Relaxed crystal structures

Ni2MnGeO6 (P63/mcm), relaxed in r2SCAN+U:
{"group": "P6_3/mcm", "cell": {"a": 4.952, "c": 9.939}, "sites": [["Ni", "4d", "1/3", "2/3", 0], ["Mn", "2b", 0, 0, 0], ["Ge", "2a", 0, 0, 0.25], ["O", "12k", 0.2955, 0, 0.1166]]}

Ni2MnGeO6 (R3), relaxed in r2SCAN+U:
{"group": "R3", "cell": {"a": 4.963, "c": 13.244}, "sites": [["Ni", "3a", 0, 0, 0.293], ["Ni", "3a", 0, 0, 0.7933], ["Mn", "3a", 0, 0, -0.0027], ["Ge", "3a", 0, 0, 0.4998], ["O", "9b", 0.0485, 0.3488, 0.0675], ["O", "9b", 0.6529, 0.9538, 0.5662]]}

Ni2MnGeO6 (Pna21), relaxed in r2SCAN+U:
{"group": "Pna2_1", "cell": {"a": 5.014, "b": 8.629, "c": 9.282}, "sites": [["Mn", "4a", 0.1862, 0.1649, 0.572], ["Ni", "4a", 0.6594, 0.0263, 0.7908], ["Ge", "4a", 0.1527, 0.1517, 0.0016], ["Ni", "4a", 0.8221, 0.1553, 0.3007], ["O", "4a", 0.9847, 0.3191, 0.438], ["O", "4a", 0.5232, 0.4938, 0.4342], ["O", "4a", 0.6705, 0.9865, 0.1808], ["O", "4a", 0.1679, 0.1595, 0.1881], ["O", "4a", 0.8567, 0.1779, 0.6686], ["O", "4a", 0.4803, 0.1801, 0.9368]]}

Ni2MnGeO6 (P-1), relaxed in r2SCAN+U:
{"group": "P-1", "cell": {"a": 5.053, "b": 5.727, "c": 8.177, "alpha": 88.36, "beta": 65.83, "gamma": 73.02}, "sites": [["Mn", "1a", 0, 0, 0], ["Mn", "1c", 0, 0.5, 0], ["Ge", "2i", 0.0051, 0.2374, 0.3718], ["Ni", "2i", 0.338, 0.6566, 0.1814], ["Ni", "2i", 0.6515, 0.8282, 0.3518], ["O", "2i", 0.005, -0.0063, 0.2346], ["O", "2i", 0.0037, 0.4911, 0.2371], ["O", "2i", 0.3314, 0.1577, 0.4088], ["O", "2i", 0.6817, 0.3243, 0.5736], ["O", "2i", 0.2873, 0.188, 0.915], ["O", "2i", 0.29, 0.6704, 0.9431]]}

Ni2MnGeO6 (P1), relaxed in r2SCAN+U:
{"group": "P1", "cell": {"a": 4.993, "b": 5.756, "c": 7.665, "alpha": 80.74, "beta": 79.21, "gamma": 75.11}, "sites": [["Ni", "1a", 0, 0, 0], ["Ni", "1a", 0.0007, 0.3389, 0.6491], ["Ni", "1a", 0.9815, 0.6857, 0.3514], ["Ni", "1a", 0.9987, 0.5005, 0.0005], ["Mn", "1a", 0.4779, 0.8466, 0.1755], ["Mn", "1a", 0.5195, 0.1642, 0.8138], ["Ge", "1a", 0.3844, 0.7474, 0.6243], ["Ge", "1a", 0.5902, 0.2739, 0.3717], ["O", "1a", 0.2139, 0.7131, 0.1022], ["O", "1a", 0.2295, 0.3576, 0.4078], ["O", "1a", 0.2413, 0.512, 0.7558], ["O", "1a", 0.2607, 0.0046, 0.7447], ["O", "1a", 0.2658, 0.8393, 0.4127], ["O", "1a", 0.2731, 0.1487, 0.051], ["O", "1a", 0.7237, 0.0158, 0.2505], ["O", "1a", 0.7236, 0.1846, 0.5755], ["O", "1a", 0.7244, 0.5227, 0.2422], ["O", "1a", 0.7389, 0.8322, 0.9625], ["O", "1a", 0.7463, 0.6645, 0.5894], ["O", "1a", 0.7907, 0.2892, 0.9006]]}

Ni2MnGeO6 (R-3), relaxed in r2SCAN+U:
{"group": "R-3", "cell": {"a": 4.919, "c": 27.348}, "sites": [["Ni", "6c", 0, 0, 0.0717], ["Ni", "6c", 0, 0, 0.4272], ["Ge", "6c", 0, 0, 0.1735], ["Mn", "6c", 0, 0, 0.3284], ["O", "18f", 0.3146, 0.0214, 0.128], ["O", "18f", 0.685, 0.9807, 0.3721]]}

Ni2MnGeO6 (R-3), relaxed in r2SCAN+U:
{"group": "R-3", "cell": {"a": 4.919, "c": 109.409}, "sites": [["Mn", "6c", 0, 0, 0.0195], ["Mn", "6c", 0, 0, 0.27], ["Mn", "6c", 0, 0, 0.3553], ["Mn", "6c", 0, 0, 0.3942], ["Ge", "6c", 0, 0, 0.1055], ["Ge", "6c", 0, 0, 0.144], ["Ge", "6c", 0, 0, 0.2313], ["Ge", "6c", 0, 0, 0.4807], ["Ni", "6c", 0, 0, 0.0442], ["Ni", "6c", 0, 0, 0.08], ["Ni", "6c", 0, 0, 0.1694], ["Ni", "6c", 0, 0, 0.2059], ["Ni", "6c", 0, 0, 0.2948], ["Ni", "6c", 0, 0, 0.3305], ["Ni", "6c", 0, 0, 0.4189], ["Ni", "6c", 0, 0, 0.4554], ["O", "18f", 0.6854, 0.9808, 0.0304], ["O", "18f", 0.6851, 0.9785, 0.1554], ["O", "18f", 0.6853, 0.9807, 0.2809], ["O", "18f", 0.6851, 0.9808, 0.4051], ["O", "18f", 0.6851, 0.9785, 0.5306], ["O", "18f", 0.6853, 0.9808, 0.6556], ["O", "18f", 0.6852, 0.9786, 0.7801], ["O", "18f", 0.6853, 0.9785, 0.9059]]}

Ni2MnGeO6 (P-1), relaxed in r2SCAN+U:
{"group": "P-1", "cell": {"a": 9.836, "b": 4.917, "c": 5.372, "alpha": 89.98, "beta": 62.74, "gamma": 119.95}, "sites": [["Mn", "2i", 0.0924, 0.8425, 0.9689], ["Ge", "2i", 0.5973, 0.8472, 0.9605], ["Ni", "2i", 0.8945, 0.6452, 0.565], ["Ni", "2i", 0.3945, 0.6434, 0.5682], ["O", "2i", 0.1629, 0.7754, 0.234], ["O", "2i", 0.6638, 0.7778, 0.2299], ["O", "2i", 0.996, 0.0515, 0.233], ["O", "2i", 0.495, 0.0492, 0.2314], ["O", "2i", 0.858, 0.4412, 0.233], ["O", "2i", 0.3592, 0.4406, 0.2321]]}

NiGeO3 (Pna21), relaxed in r2SCAN+U:
{"group": "Pna2_1", "cell": {"a": 4.979, "b": 8.888, "c": 9.407}, "sites": [["Ge", "4a", 0.2336, 0.1482, 0.572], ["Ni", "4a", 0.7036, 0.0213, 0.7809], ["Ge", "4a", 0.1712, 0.153, -0.0115], ["Ni", "4a", 0.7881, 0.1605, 0.2896], ["O", "4a", 0.9223, 0.3388, 0.409], ["O", "4a", 0.4868, 0.4953, 0.4192], ["O", "4a", 0.6307, 0.9981, 0.1707], ["O", "4a", 0.1371, 0.16, 0.1722], ["O", "4a", 0.9013, 0.1827, 0.6455], ["O", "4a", 0.5009, 0.1822, 0.9228]]}
